Relaxed crystal structures

UAsTe (I4/mmm), relaxed in r2SCAN+rVV10:
{"group": "I4/mmm", "cell": {"a": 4.201, "c": 17.294}, "sites": [["U", "4e", 0, 0, 0.1195], ["As", "4c", 0, 0.5, 0], ["Te", "4e", 0, 0, 0.314]]}

UAsSe (P4/nmm), relaxed in r2SCAN+rVV10:
{"group": "P4/nmm", "origin": 2, "cell": {"a": 3.983, "c": 8.62}, "sites": [["U", "2c", 0.25, 0.25, 0.2692], ["As", "2a", 0.75, 0.25, 0], ["Se", "2c", 0.25, 0.25, 0.6286]]}

UAsS (P4/nmm), relaxed in r2SCAN+rVV10:
{"group": "P4/nmm", "origin": 2, "cell": {"a": 3.889, "c": 8.367}, "sites": [["U", "2c", 0.25, 0.25, 0.2832], ["As", "2a", 0.75, 0.25, 0], ["S", "2c", 0.25, 0.25, 0.6294]]}

UAsN (P4/nmm), relaxed in r2SCAN+rVV10:
{"group": "P4/nmm", "origin": 2, "cell": {"a": 3.928, "c": 7.109}, "sites": [["U", "2c", 0.25, 0.25, 0.3414], ["As", "2a", 0.75, 0.25, 0], ["N", "2b", 0.75, 0.25, 0.5]]}

UAsN (P4/nmm), relaxed in r2SCAN+rVV10:
{"group": "P4/nmm", "origin": 2, "cell": {"a": 3.566, "c": 7.649}, "sites": [["U", "2c", 0.25, 0.25, 0.3295], ["As", "2a", 0.75, 0.25, 0], ["N", "2c", 0.25, 0.25, 0.6089]]}

UAsN (I4/mmm), relaxed in r2SCAN+rVV10:
{"group": "I4/mmm", "cell": {"a": 3.929, "c": 13.942}, "sites": [["U", "4e", 0, 0, 0.1686], ["As", "4c", 0, 0.5, 0], ["N", "4d", 0, 0.5, 0.25]]}

ThAsN (I4/mmm), no spin, relaxed in r2SCAN+rVV10:
{"group": "I4/mmm", "cell": {"a": 4.072, "c": 15.112}, "sites": [["Th", "4e", 0, 0, 0.1735], ["As", "4c", 0, 0.5, 0], ["N", "4d", 0, 0.5, 0.25]]}

ThAsN (P4/nmm), no spin, relaxed in r2SCAN+rVV10:
{"group": "P4/nmm", "origin": 2, "cell": {"a": 4.079, "c": 7.556}, "sites": [["Th", "2c", 0.25, 0.25, 0.3476], ["As", "2a", 0.75, 0.25, 0], ["N", "2b", 0.75, 0.25, 0.5]]}

UAsP (P4/nmm), relaxed in r2SCAN+rVV10:
{"group": "P4/nmm", "origin": 2, "cell": {"a": 3.885, "c": 8.085}, "sites": [["U", "2c", 0.25, 0.25, 0.2925], ["As", "2a", 0.75, 0.25, 0], ["P", "2c", 0.25, 0.25, 0.6386]]}

UAsS (I4/mmm), relaxed in r2SCAN+rVV10:
{"group": "I4/mmm", "cell": {"a": 3.904, "c": 16.631}, "sites": [["U", "4e", 0, 0, 0.1406], ["As", "4c", 0, 0.5, 0], ["S", "4e", 0, 0, 0.3136]]}

UAsN (P4/nmm), relaxed in PBEsol:
{"group": "P4/nmm", "origin": 2, "cell": {"a": 3.882, "c": 6.896}, "sites": [["U", "2c", 0.25, 0.25, 0.3382], ["As", "2a", 0.75, 0.25, 0], ["N", "2b", 0.75, 0.25, 0.5]]}
